Relaxed crystal structures

Y3RuO7 (C2221), relaxed in r2SCAN:
{"group": "C222_1", "cell": {"a": 7.414, "b": 10.412, "c": 7.361}, "sites": [["Y", "4a", 0.0211, 0, 0], ["Y", "8c", 0.2329, 0.2682, 0.7542], ["Ru", "4a", 0.5002, 0, 0], ["O", "4b", 0, 0.1301, 0.25], ["O", "4b", 0, 0.5664, 0.25], ["O", "4b", 0, 0.8622, 0.25], ["O", "8c", 0.1871, 0.3752, 0.0341], ["O", "8c", 0.2, 0.3773, 0.4739]]}

BaLaMgRuO6 (R3), relaxed in r2SCAN:
{"group": "R3", "cell": {"a": 5.652, "c": 13.743}, "sites": [["Ba", "3a", 0, 0, 0.25], ["La", "3a", 0, 0, 0.7491], ["Mg", "3a", 0, 0, 0.4993], ["Ru", "3a", 0, 0, -0.0005], ["O", "9b", 0.0985, 0.3224, 0.0817], ["O", "9b", 0.8689, 0.6765, 0.9189]]}

BaLaMgRuO6 (Cm), relaxed in r2SCAN:
{"group": "Im", "cell": {"a": 5.666, "b": 5.642, "c": 7.939, "beta": 89.77}, "sites": [["Ba", "2a", 0.5, 0, 0.25], ["La", "2a", 0.4905, 0, 0.7505], ["Mg", "2a", -0.0005, 0, 0.5009], ["Ru", "2a", 0.0012, 0, 0.0006], ["O", "2a", 0.0392, 0, 0.2426], ["O", "2a", 0.9253, 0, 0.7578], ["O", "4b", 0.2547, 0.2326, 0.9683], ["O", "4b", 0.7712, 0.2554, 0.0307]]}

Sr2GdRuO6 (P21/c), relaxed in r2SCAN:
{"group": "P2_1/c", "cell": {"a": 5.792, "b": 5.852, "c": 10.013, "beta": 124.9}, "sites": [["Sr", "4e", 0.2596, 0.0374, 0.7507], ["Gd", "2a", 0, 0, 0], ["Ru", "2d", 0.5, 0, 0.5], ["O", "4e", 0.1922, 0.0203, 0.2689], ["O", "4e", 0.2713, 0.6959, 0.0397], ["O", "4e", 0.3498, 0.23, 0.0422]]}

SrCaYRuO6 (P21), relaxed in r2SCAN:
{"group": "P2_1", "cell": {"a": 5.648, "b": 5.796, "c": 9.823, "beta": 124.71}, "sites": [["Sr", "2a", 0.2634, 0.042, 0.5003], ["Ca", "2a", 0.7403, 0.9451, 0.0009], ["Y", "2a", 0.0075, -0.0035, 0.7543], ["Ru", "2a", 0.4895, -0.0014, 0.2442], ["O", "2a", 0.1617, 0.0377, 0.0155], ["O", "2a", 0.8091, 0.9761, 0.4808], ["O", "2a", 0.2781, 0.6867, 0.8047], ["O", "2a", 0.7441, 0.3071, 0.713], ["O", "2a", 0.3758, 0.2192, 0.8081], ["O", "2a", 0.6455, 0.7758, 0.7066]]}
